Relaxed structures: CuAl2 with Zn on 3 of 8 Cu sites and Sb on 2 of 16 Al sites

The cell and atoms relaxed within their starting symmetry. The learned potential PET-MAD chose the sites of any additives.

The crystal (Al14Cu5Sb2Zn3), relaxed in r2SCAN:
{"group": "C2", "cell": {"a": 10.09, "b": 12.324, "c": 7.828, "beta": 128.37}, "sites": [["Al", "4c", 0.0343, 0.0406, 0.8388], ["Al", "4c", 0.0359, 0.7998, 0.3339], ["Al", "4c", 0.0386, 0.2903, 0.3415], ["Al", "4c", 0.1791, 0.9479, 0.6402], ["Al", "4c", 0.1972, 0.208, 0.1588], ["Al", "4c", 0.2146, 0.4407, 0.654], ["Al", "4c", 0.2241, 0.7212, 0.1859], ["Cu", "2a", 0, 0.8717, 0], ["Cu", "2b", 0, 0.1213, 0.5], ["Cu", "2b", 0, 0.6337, 0.5], ["Cu", "4c", 0.2488, 0.871, 0.9944], ["Sb", "4c", 0.0903, 0.5575, 0.8687], ["Zn", "2a", 0, 0.3776, 0], ["Zn", "4c", 0.2462, 0.6208, 0.4953]]}
